Relaxed structures: I4mm Pb2ZrTiO6(110) [perovskite (100)] on Ibam Ba2ZnAs2(110)

3 cells of Pb2ZrTiO6(110) on 2 of Ba2ZnAs2(110), with [001] along [1-11]; the film is strained by +4.1% and −5.0% in the plane and +0.8% along its normal. The learned potential PET-MAD placed the film on the substrate, for up to three pairs of terminations. DFT then relaxed up to 6 Å on each side of the interface, with the rest of the substrate held and the rest of the film rigid, and the same atoms of each slab alone.

The interface (32 As, 32 Ba, 90 O, 30 Pb, 15 Ti, 16 Zn and 15 Zr atoms), relaxed in r2SCAN+rVV10:
230
Lattice="3.2715 7.5479 0 -9.8144 7.5479 0 0 0 57.6" pbc="T T F"
Ba -0.005 1.226 6.921
Ba -3.276 8.774 6.921
As -6.545 8.777 7.59
As -0.002 8.777 7.59
Ba -3.274 4.401 8.46
Ba -6.545 11.948 8.46
As -0.004 3.68 8.895
As -3.275 11.228 8.895
Zn -1.694 1.82 9.515
Zn -8.126 9.367 9.511
Zn -4.965 9.368 9.515
Zn -1.583 9.367 9.511
As -3.272 7.455 9.976
As -6.544 15.003 9.976
Ba -6.545 6.683 10.346
Ba -0.003 6.683 10.346
As -3.274 2.52 11.363
As -6.545 10.068 11.363
Ba 0 2.568 12.161
Ba -3.272 10.116 12.161
Ba -3.272 5.565 12.849
Ba -6.543 13.113 12.849
As -6.543 5.617 13.676
As 0 5.617 13.676
Ba -6.543 8.892 14.553
Ba 0 8.892 14.553
As 0 0.643 14.993
As -3.271 8.191 14.993
Zn -4.907 6.272 15.567
Zn -1.636 6.272 15.567
Zn 1.636 6.272 15.567
Zn -4.907 13.82 15.567
As -3.272 4.354 16.142
As -6.543 11.902 16.142
Ba 0 3.653 16.582
Ba -3.271 11.201 16.582
As -6.543 6.928 17.459
As 0 6.928 17.459
Ba -3.272 6.98 18.286
Ba -6.543 14.528 18.286
Ba -6.543 9.977 18.974
Ba 0 9.977 18.974
As 0 2.481 19.8
As -3.272 10.029 19.8
Ba -6.543 5.755 20.677
Ba 0 5.755 20.677
As -3.272 5.054 21.118
As -6.543 12.602 21.118
Zn -1.636 3.136 21.692
Zn -8.179 10.684 21.692
Zn -4.907 10.684 21.692
Zn -1.636 10.684 21.692
As -6.543 8.766 22.266
As 0 8.766 22.266
Ba 0 0.517 22.707
Ba -3.271 8.065 22.707
As 0 3.792 23.584
As -3.271 11.339 23.584
Ba -3.272 3.844 24.41
Ba -6.543 11.392 24.41
Ba -6.543 6.84 25.098
Ba 0 6.84 25.098
As -3.314 6.769 25.802
As -6.62 14.493 25.837
Ba -0.027 2.652 26.65
Ba -3.243 9.855 27.114
As -6.646 9.529 27.202
As 0.015 9.562 27.38
Zn -8.278 7.536 27.611
Zn 1.605 7.64 27.72
Zn -4.61 6.085 27.828
Zn -1.893 6.543 27.756
As -6.898 5.428 28.222
As 0.241 5.491 28.178
Ba -6.644 12.48 29.004
As -0.075 0.803 29.613
As -3.273 7.085 29.695
Ba -6.348 8.151 29.931
Ba -1.905 3.902 30.107
Ba -0.187 7.787 30.363
O -2.569 2.113 32.047
Zr -0.602 1.291 32.183
O -0.763 5.821 32.214
O -6.886 12.186 32.181
O 0.244 3.33 32.314
O -5.867 9.453 32.272
O -3.573 4.51 32.373
Zr -2.994 6.422 32.4
Ti 0.93 5.022 32.548
O -1.762 8.426 32.524
O 1.742 7.034 32.557
O -2.927 10.906 32.587
Zr -5.078 11.257 32.582
O -4.896 6.99 32.664
O -8.462 8.284 32.744
Ti -1.155 10.19 32.652
O -7.415 5.886 32.848
Ti -6.671 7.659 32.897
Pb -6.332 13.895 34.116
Pb -5.723 5.024 34.246
Pb -0.366 7.462 34.301
O 1.006 5.098 34.382
O -0.842 10.218 34.444
O -0.593 1.534 34.513
O -2.64 6.485 34.498
Pb -8.165 9.993 34.537
O -5.099 11.347 34.52
Pb -1.836 3.686 34.578
O -6.426 7.976 34.626
Pb -4.009 8.8 34.838
O -3.084 10.886 36.42
Ti -0.709 1.276 36.495
O 0.199 3.27 36.504
O -3.461 4.594 36.523
Zr 0.96 5.106 36.534
O -7.434 5.722 36.492
O -0.892 5.902 36.547
Ti -2.817 6.314 36.5
O -4.552 7.145 36.528
O 1.933 7.111 36.524
O -1.982 8.301 36.458
O -8.532 8.424 36.493
Ti -5.092 11.401 36.535
O -2.382 2.14 36.57
Zr -6.725 7.541 36.607
O -5.599 9.616 36.645
Zr -1.237 10.134 36.551
O -6.796 12.125 36.614
O -0.483 1.47 38.497
Pb -2.056 3.681 38.532
O -2.664 6.502 38.497
Pb -4.237 8.713 38.532
O -4.845 11.534 38.497
Pb -6.418 13.745 38.532
Pb -5.869 4.941 38.584
O 1.15 5.246 38.61
Pb -0.416 7.457 38.584
O -6.483 7.762 38.61
Pb -8.05 9.973 38.584
O -1.031 10.278 38.61
Zr -0.712 1.297 40.581
O -2.52 2.133 40.576
O 0.364 3.328 40.577
O -3.579 4.489 40.578
Ti 0.94 5.087 40.583
O -7.27 5.844 40.577
O -0.758 5.877 40.58
Zr -2.893 6.329 40.581
O 1.874 7.005 40.578
O -4.701 7.165 40.576
Ti -6.694 7.603 40.583
O -8.392 8.393 40.58
O -1.818 8.359 40.577
O -5.76 9.521 40.578
Ti -1.241 10.119 40.583
O -2.939 10.909 40.58
Zr -5.074 11.361 40.581
O -6.882 12.197 40.576
O 1.153 5.244 42.548
O -6.48 7.76 42.548
O -1.028 10.276 42.548
Pb -2.052 3.683 42.635
Pb -5.873 4.939 42.583
Pb -0.42 7.455 42.583
Pb -4.233 8.715 42.635
Pb -8.054 9.971 42.583
Pb -6.414 13.747 42.635
O -0.486 1.472 42.66
O -2.667 6.504 42.66
O -4.848 11.536 42.66
Ti -0.696 1.313 44.634
O -2.394 2.103 44.631
O 0.238 3.231 44.629
O -3.453 4.585 44.628
Zr 0.924 5.071 44.632
O -7.396 5.747 44.629
O -0.884 5.907 44.627
Ti -2.877 6.345 44.634
O -4.575 7.135 44.631
O 1.999 7.101 44.628
Zr -6.709 7.587 44.632
O -1.943 8.263 44.629
O -8.517 8.423 44.627
O -5.634 9.617 44.628
Zr -1.257 10.103 44.632
O -3.065 10.939 44.627
Ti -5.058 11.377 44.634
O -6.756 12.167 44.631
O -0.509 1.495 46.605
Pb -1.996 3.655 46.578
Pb -5.864 4.981 46.638
O -2.69 6.527 46.605
Pb -0.411 7.497 46.638
Pb -4.177 8.687 46.578
Pb -8.045 10.013 46.638
O -4.871 11.559 46.605
Pb -6.358 13.719 46.578
O 1.186 5.209 46.715
O -6.447 7.725 46.715
O -0.995 10.241 46.715
O -2.367 2.455 48.634
O 0.657 3.198 48.605
O -6.977 5.714 48.605
O -4.548 7.487 48.634
O -1.524 8.23 48.605
O -6.729 12.519 48.634
Zr -0.718 1.258 48.71
Ti 0.915 5.087 48.727
Zr -2.899 6.29 48.71
Ti -6.719 7.604 48.727
Ti -1.266 10.12 48.727
Zr -5.08 11.322 48.71
O -3.918 4.583 48.848
O -0.88 5.558 48.78
O 1.534 7.099 48.848
O -8.514 8.074 48.78
O -6.099 9.615 48.848
O -3.062 10.59 48.78
O 1.276 4.895 50.576
Pb -6.019 5.062 50.634
O -6.358 7.411 50.576
Pb -0.566 7.578 50.634
O -0.905 9.927 50.576
Pb -8.2 10.094 50.634
O -0.579 1.811 50.678
Pb -2.18 3.509 50.684
O -2.76 6.843 50.678
Pb -4.361 8.541 50.684
O -4.941 11.875 50.678
Pb -6.542 13.573 50.684

The strained slab of I4mm Pb2ZrTiO6(110) [perovskite (100)] alone (90 O, 30 Pb, 15 Ti and 15 Zr atoms), relaxed in r2SCAN+rVV10:
150
Lattice="3.2715 7.5479 0 -9.8144 7.5479 0 0 0 32" pbc="T T F"
O -3.63 4.445 6.795
O -7.295 5.87 6.864
O -0.697 5.889 6.925
O -4.669 7.161 6.911
O -6.919 12.108 6.942
O 0.339 3.365 7.024
O -8.324 8.401 6.979
O 0.653 9.495 6.961
O -2.978 10.783 7.032
Zr -0.629 1.389 7.114
Zr -2.809 6.298 7.081
O 1.918 7.037 7.107
Ti -6.597 7.527 7.136
O -5.731 9.599 7.124
Zr -4.953 11.527 7.071
Ti 1.012 5.1 7.159
O -1.953 8.334 7.166
Ti -1.106 10.345 7.166
Pb -0.148 7.679 8.504
Pb -3.888 8.882 8.541
Pb -7.659 10.093 8.519
O -6.539 7.604 8.945
O 1.164 5.196 8.974
O -2.812 6.309 9.029
O -1.003 10.365 8.986
O -4.862 11.625 9.045
O -0.547 1.42 9.058
Pb -6.359 13.887 9.06
Pb -5.778 5.037 9.234
Pb -1.806 3.843 9.393
O 0.168 3.255 11.044
O -7.323 5.787 11.048
O -0.925 5.816 11.035
Zr -6.672 7.677 11.047
O -3.028 10.957 11.014
Ti -0.621 1.305 11.073
O -2.369 2.132 11.069
O -3.449 4.589 11.073
Zr 0.924 5.086 11.062
Ti -2.877 6.412 11.052
O -4.599 7.089 11.127
O 1.992 7.116 11.051
O -1.978 8.241 11.056
O -8.547 8.386 11.095
O -5.666 9.662 11.086
Zr -1.225 10.048 11.072
Ti -5.05 11.372 11.069
O -6.718 12.213 11.067
O -0.478 1.479 13.015
Pb -2.051 3.69 13.049
O -2.659 6.511 13.015
Pb -4.232 8.722 13.049
O -4.84 11.543 13.015
Pb -6.413 13.754 13.049
Pb -5.864 4.949 13.102
O 1.155 5.255 13.127
Pb -0.411 7.465 13.102
O -6.478 7.771 13.127
Pb -8.045 9.981 13.102
O -1.026 10.287 13.127
Zr -0.706 1.305 15.099
O -2.515 2.141 15.094
O 0.369 3.336 15.094
O -3.574 4.497 15.095
Ti 0.945 5.095 15.101
O -7.265 5.852 15.094
O -0.753 5.885 15.098
Zr -2.888 6.337 15.099
O 1.879 7.013 15.095
O -4.696 7.173 15.094
Ti -6.689 7.611 15.101
O -8.387 8.401 15.098
O -1.812 8.368 15.094
O -5.755 9.529 15.095
Ti -1.236 10.127 15.101
O -2.934 10.917 15.098
Zr -5.069 11.369 15.099
O -6.877 12.205 15.094
Pb -5.868 4.948 17.1
O 1.158 5.253 17.066
Pb -0.415 7.464 17.1
O -6.475 7.769 17.066
Pb -8.049 9.98 17.1
O -1.023 10.285 17.066
O -0.481 1.481 17.178
Pb -2.047 3.691 17.153
O -2.662 6.513 17.178
Pb -4.228 8.723 17.153
O -4.843 11.545 17.178
Pb -6.409 13.755 17.153
O -2.389 2.111 19.149
O 0.243 3.239 19.146
O -3.448 4.594 19.145
Zr 0.929 5.079 19.15
O -7.391 5.755 19.146
O -0.879 5.915 19.144
O -4.57 7.143 19.149
O 2.004 7.11 19.145
Zr -6.704 7.595 19.15
O -1.938 8.271 19.146
O -8.512 8.431 19.144
O -5.629 9.626 19.145
Zr -1.252 10.111 19.15
O -3.06 10.947 19.144
O -6.751 12.175 19.149
Ti -0.691 1.321 19.151
Ti -2.872 6.353 19.151
Ti -5.053 11.385 19.151
O -0.504 1.503 21.122
Pb -1.991 3.664 21.096
O -2.685 6.535 21.122
Pb -4.172 8.696 21.096
O -4.866 11.567 21.122
Pb -6.353 13.728 21.096
Pb -5.859 4.989 21.155
O 1.191 5.218 21.233
Pb -0.406 7.505 21.155
O -6.442 7.734 21.233
Pb -8.04 10.021 21.155
O -0.99 10.25 21.233
O 0.662 3.207 23.123
O -6.972 5.723 23.123
O -1.519 8.239 23.123
Zr -0.713 1.266 23.228
O -2.362 2.464 23.151
Ti 0.92 5.096 23.245
Zr -2.894 6.298 23.228
O -4.543 7.496 23.151
Ti -6.714 7.612 23.245
Ti -1.261 10.128 23.245
Zr -5.075 11.33 23.228
O -6.724 12.528 23.151
O -0.875 5.567 23.297
O -8.509 8.083 23.297
O -3.056 10.599 23.297
O -3.913 4.592 23.366
O 1.539 7.108 23.366
O -6.094 9.624 23.366
O 1.281 4.904 25.093
O -6.353 7.42 25.093
O -0.9 9.936 25.093
O -0.574 1.82 25.195
Pb -2.175 3.518 25.201
Pb -6.014 5.071 25.151
O -2.755 6.852 25.195
Pb -0.561 7.587 25.151
Pb -4.356 8.55 25.201
Pb -8.195 10.103 25.151
O -4.936 11.883 25.195
Pb -6.537 13.581 25.201

The interface (32 As, 32 Ba, 90 O, 30 Pb, 15 Ti, 16 Zn and 15 Zr atoms), relaxed in r2SCAN+rVV10:
230
Lattice="3.2715 7.5479 0 -9.8144 7.5479 0 0 0 57.6" pbc="T T F"
Ba -0.005 1.226 6.888
Ba -3.276 8.774 6.888
As -6.545 8.777 7.557
As -0.002 8.777 7.557
Ba -3.274 4.401 8.427
Ba -6.545 11.948 8.427
As -0.004 3.68 8.862
As -3.275 11.228 8.862
Zn -1.694 1.82 9.482
Zn -8.126 9.367 9.478
Zn -4.965 9.368 9.482
Zn -1.583 9.367 9.478
As -3.272 7.455 9.943
As -6.544 15.003 9.943
Ba -6.545 6.683 10.313
Ba -0.003 6.683 10.313
As -3.274 2.52 11.329
As -6.545 10.068 11.329
Ba 0 2.568 12.128
Ba -3.272 10.116 12.128
Ba -3.272 5.565 12.816
Ba -6.543 13.113 12.816
As -6.543 5.617 13.643
As 0 5.617 13.643
Ba -6.543 8.892 14.52
Ba 0 8.892 14.52
As 0 0.643 14.96
As -3.271 8.191 14.96
Zn -4.907 6.272 15.534
Zn -1.636 6.272 15.534
Zn 1.636 6.272 15.534
Zn -4.907 13.82 15.534
As -3.272 4.354 16.108
As -6.543 11.902 16.108
Ba 0 3.653 16.549
Ba -3.271 11.201 16.549
As -6.543 6.928 17.426
As 0 6.928 17.426
Ba -3.272 6.98 18.253
Ba -6.543 14.528 18.253
Ba -6.543 9.977 18.94
Ba 0 9.977 18.94
As 0 2.481 19.767
As -3.272 10.029 19.767
Ba -6.543 5.755 20.644
Ba 0 5.755 20.644
As -3.272 5.054 21.085
As -6.543 12.602 21.085
Zn -1.636 3.136 21.659
Zn -8.179 10.684 21.659
Zn -4.907 10.684 21.659
Zn -1.636 10.684 21.659
As -6.543 8.766 22.233
As 0 8.766 22.233
Ba 0 0.517 22.674
Ba -3.271 8.065 22.674
As 0 3.792 23.551
As -3.271 11.339 23.551
Ba -3.272 3.844 24.377
Ba -6.543 11.392 24.377
Ba -6.543 6.84 25.065
Ba 0 6.84 25.065
As -3.241 6.894 25.851
As -6.588 14.4 25.936
Ba -3.209 10.216 26.807
Ba -0.057 2.712 26.95
As -6.566 9.465 27.142
As 0.02 9.52 27.213
Zn -8.199 7.537 27.737
Zn -4.881 7.504 27.684
Zn -1.636 7.47 27.72
Zn 1.601 7.52 27.831
As -6.524 5.647 28.347
As -0.032 5.721 28.61
Ba -6.5 12.401 28.655
Ba -3.329 5.121 29.377
As -3.294 8.327 29.481
As 0.032 0.68 29.65
Ba -6.565 8.222 30.345
Ba -0.129 8.636 30.308
Pb -6.579 13.853 31.894
O -3.752 5.138 32.337
Pb -3.907 8.257 32.334
O -7.592 6.893 32.42
O -6.075 10.191 32.355
O 1.402 7.66 32.47
O -1.978 9.397 32.535
Pb -2.692 11.858 32.506
Pb -2.041 3.221 32.672
O -0.007 4.245 32.654
Pb -0.633 6.45 32.653
Pb -8.395 9.649 32.709
Ti -7.463 6.798 34.254
O -2.582 7.31 34.281
Zr -5.72 10.599 34.288
O -6.214 14.624 34.307
O -0.561 2.263 34.353
Zr -3.653 5.61 34.418
O -5.665 6.16 34.392
O -3.96 9.625 34.444
O -4.8 12.361 34.376
O -1.911 4.514 34.477
Zr 1.822 7.987 34.487
O -7.025 8.62 34.517
Ti -1.88 9.343 34.457
O -7.851 11.183 34.538
O -1.53 11.183 34.508
Ti 0.239 4.243 34.623
O 0.551 6.09 34.599
O -0.137 8.798 34.617
O -7.685 6.664 36.433
O -2.211 9.146 36.441
Pb -2.869 12.04 36.398
O -0.109 4.118 36.465
O -3.778 5.389 36.515
Pb -4.471 8.302 36.503
Pb -8.14 9.35 36.489
O -5.938 10.382 36.521
Pb -6.537 13.207 36.514
Pb -2.386 3.17 36.602
Pb -0.668 6.959 36.572
O 1.671 7.845 36.558
O -0.852 2.264 38.508
O -4.543 3.619 38.51
Zr 0.223 4.295 38.513
O -1.911 4.747 38.512
Ti -3.609 5.537 38.515
O -5.602 5.975 38.508
O 0.91 6.135 38.51
Zr -7.41 6.811 38.513
O -3.033 7.296 38.508
Ti 1.843 8.053 38.515
O -0.15 8.491 38.508
O -6.724 8.651 38.51
Zr -1.958 9.327 38.513
O -4.092 9.779 38.512
Ti -5.79 10.569 38.515
O -7.783 11.007 38.508
O -5.214 12.328 38.508
O -6.273 14.811 38.512
Pb -2.249 3.168 40.514
O -3.822 5.379 40.48
O 1.63 7.895 40.48
Pb -4.43 8.2 40.514
O -6.003 10.411 40.48
Pb -6.611 13.232 40.514
O -0.003 4.12 40.592
O -7.636 6.635 40.592
Pb -0.617 6.941 40.567
O -2.184 9.152 40.592
Pb -8.251 9.457 40.567
Pb -2.798 11.973 40.567
O -0.726 2.361 42.561
Ti 0.208 4.279 42.566
O -1.785 4.717 42.559
Zr -3.593 5.553 42.564
O -5.728 6.005 42.563
O 0.784 6.038 42.559
Ti -7.426 6.795 42.566
O -2.907 7.393 42.561
Zr 1.859 8.069 42.564
O -0.275 8.521 42.563
O -6.849 8.554 42.559
Ti -1.973 9.311 42.566
O -3.966 9.749 42.559
Zr -5.774 10.585 42.564
O -7.909 11.037 42.563
O -1.397 11.07 42.559
O -5.088 12.425 42.561
O -6.147 14.781 42.559
O -0.006 4.121 44.531
O -7.639 6.637 44.531
O -2.187 9.153 44.531
Pb -2.253 3.167 44.618
O -3.819 5.378 44.643
Pb -0.613 6.942 44.565
O 1.633 7.893 44.643
Pb -4.434 8.199 44.618
Pb -8.247 9.459 44.565
O -6 10.409 44.643
Pb -2.794 11.974 44.565
Pb -6.615 13.231 44.618
O -0.872 2.251 46.618
O -4.457 3.584 46.58
Zr 0.228 4.301 46.59
O -1.916 4.733 46.591
Ti -3.653 5.524 46.59
O -5.591 5.967 46.604
O 0.995 6.1 46.58
Zr -7.405 6.817 46.59
O -3.053 7.283 46.618
Ti 1.8 8.04 46.59
O -0.139 8.483 46.604
O -6.638 8.616 46.58
Zr -1.953 9.333 46.59
O -4.097 9.765 46.591
Ti -5.834 10.556 46.59
O -7.772 10.999 46.604
O -5.234 12.315 46.618
O -6.278 14.797 46.591
Pb -2.389 3.11 48.506
Pb -4.57 8.142 48.506
Pb -6.751 13.174 48.506
O -3.724 5.386 48.604
O 1.729 7.902 48.604
O -5.905 10.418 48.604
O -0.027 4.157 48.67
O -7.661 6.673 48.67
O -2.208 9.189 48.67
Pb -0.938 6.841 49.036
Pb -8.571 9.357 49.036
Pb -3.119 11.873 49.036
Ti 0.108 4.287 50.493
Ti -7.525 6.803 50.493
Ti -2.073 9.319 50.493
O -0.703 2.316 50.567
Zr -3.679 5.506 50.552
O 0.787 6.003 50.624
O -2.885 7.348 50.567
Zr 1.774 8.022 50.552
O -6.847 8.518 50.624
Zr -5.86 10.538 50.552
O -1.394 11.034 50.624
O -5.066 12.38 50.567
O -1.765 4.771 50.725
O -5.767 6.017 50.651
O -9.398 7.287 50.725
O -0.315 8.533 50.651
O -3.946 9.803 50.725
O -7.948 11.049 50.651

The strained slab of I4mm Pb2ZrTiO6(110) [perovskite (100)] alone (90 O, 30 Pb, 15 Ti and 15 Zr atoms), relaxed in r2SCAN+rVV10:
150
Lattice="3.2715 7.5479 0 -9.8144 7.5479 0 0 0 32" pbc="T T F"
Pb -2.039 3.046 6.906
O -4.033 5.723 6.869
Pb -0.553 7.077 6.896
Pb -4.22 8.078 6.906
O 1.419 8.239 6.869
Pb -8.186 9.593 6.896
O -6.214 10.755 6.869
Pb -2.734 12.109 6.896
Pb -6.401 13.11 6.906
O 0.149 3.85 6.984
O -7.484 6.366 6.984
O -2.031 8.882 6.984
O -4.277 3.385 8.745
O 1.175 5.901 8.745
O -6.458 8.417 8.745
Ti 0.253 4.296 8.814
O -1.594 5.058 8.752
Ti -7.381 6.812 8.814
O -9.228 7.573 8.752
Ti -1.928 9.329 8.814
O -3.775 10.089 8.752
O -1.086 2.446 8.909
Zr -3.558 5.481 8.854
O -5.822 5.659 8.948
O -3.267 7.478 8.909
Zr 1.895 7.996 8.854
O -0.369 8.175 8.947
Zr -5.738 10.513 8.854
O -8.003 10.691 8.948
O -5.448 12.51 8.909
O 0.022 4.063 10.835
O -7.612 6.579 10.835
O -2.159 9.095 10.835
Pb -0.658 6.951 10.932
Pb -8.291 9.467 10.932
Pb -2.839 11.983 10.932
Pb -2.23 3.074 10.965
O -3.829 5.437 10.953
O 1.623 7.953 10.953
Pb -4.411 8.106 10.965
O -6.011 10.469 10.953
Pb -6.592 13.138 10.965
O -0.843 2.267 12.92
O -4.534 3.622 12.921
Zr 0.232 4.298 12.925
O -1.902 4.75 12.924
Ti -3.6 5.54 12.926
O -5.593 5.978 12.919
O 0.919 6.138 12.921
Zr -7.401 6.814 12.925
O -3.024 7.299 12.92
Ti 1.852 8.056 12.926
O -0.141 8.494 12.919
O -6.715 8.654 12.921
Zr -1.949 9.33 12.925
O -4.083 9.782 12.924
Ti -5.781 10.572 12.926
O -7.774 11.01 12.919
O -5.205 12.331 12.92
O -6.264 14.814 12.924
Pb -2.24 3.172 14.926
O -3.813 5.382 14.891
O 1.639 7.898 14.891
Pb -4.421 8.204 14.926
O -5.995 10.414 14.891
Pb -6.602 13.235 14.926
O 0.006 4.122 15.004
O -7.627 6.638 15.004
Pb -0.608 6.944 14.979
O -2.175 9.155 15.004
Pb -8.242 9.46 14.979
Pb -2.789 11.976 14.979
O -0.717 2.364 16.972
Ti 0.217 4.282 16.977
O -1.776 4.72 16.97
Zr -3.584 5.556 16.976
O -5.719 6.008 16.975
O 0.793 6.041 16.971
Ti -7.417 6.798 16.977
O -9.41 7.236 16.97
O -2.898 7.396 16.972
Zr 1.868 8.072 16.976
O -0.266 8.524 16.975
O -6.841 8.557 16.971
Ti -1.964 9.314 16.977
O -3.958 9.752 16.97
Zr -5.766 10.588 16.976
O -7.9 11.04 16.975
O -1.388 11.073 16.971
O -5.079 12.428 16.972
O 0.003 4.124 18.942
O -7.63 6.64 18.942
O -2.178 9.156 18.942
Pb -2.244 3.17 19.029
Pb -0.604 6.945 18.977
Pb -4.425 8.202 19.029
Pb -8.238 9.461 18.977
Pb -2.785 11.977 18.977
Pb -6.606 13.234 19.029
O -3.811 5.38 19.055
O 1.642 7.896 19.055
O -5.992 10.412 19.055
O -0.863 2.254 21.029
O -4.448 3.587 20.991
Zr 0.237 4.304 21.002
O -1.907 4.736 21.002
Ti -3.644 5.527 21.001
O -5.582 5.97 21.015
O 1.004 6.103 20.991
Zr -7.396 6.82 21.002
O -3.044 7.286 21.029
Ti 1.809 8.043 21.001
O -0.13 8.486 21.015
O -6.629 8.619 20.991
Zr -1.944 9.336 21.002
O -4.088 9.768 21.002
Ti -5.825 10.559 21.001
O -7.763 11.002 21.015
O -5.225 12.318 21.029
O -6.269 14.8 21.002
Pb -2.38 3.113 22.917
Pb -4.561 8.145 22.917
Pb -6.742 13.177 22.917
O -3.715 5.389 23.015
O 1.738 7.905 23.015
O -5.896 10.421 23.015
O -0.019 4.16 23.082
O -7.652 6.676 23.082
O -2.2 9.192 23.082
Pb -0.929 6.844 23.447
Pb -8.562 9.36 23.447
Pb -3.11 11.876 23.447
Ti 0.117 4.29 24.905
Ti -7.516 6.806 24.905
Ti -2.064 9.322 24.905
O -0.695 2.319 24.978
Zr -3.67 5.509 24.964
O 0.795 6.005 25.035
O -2.876 7.351 24.978
Zr 1.783 8.025 24.964
O -6.838 8.521 25.035
Zr -5.851 10.541 24.964
O -1.386 11.037 25.035
O -5.057 12.383 24.978
O -1.756 4.774 25.136
O -5.758 6.02 25.062
O -9.389 7.29 25.136
O -0.306 8.536 25.062
O -3.937 9.806 25.136
O -7.939 11.052 25.062
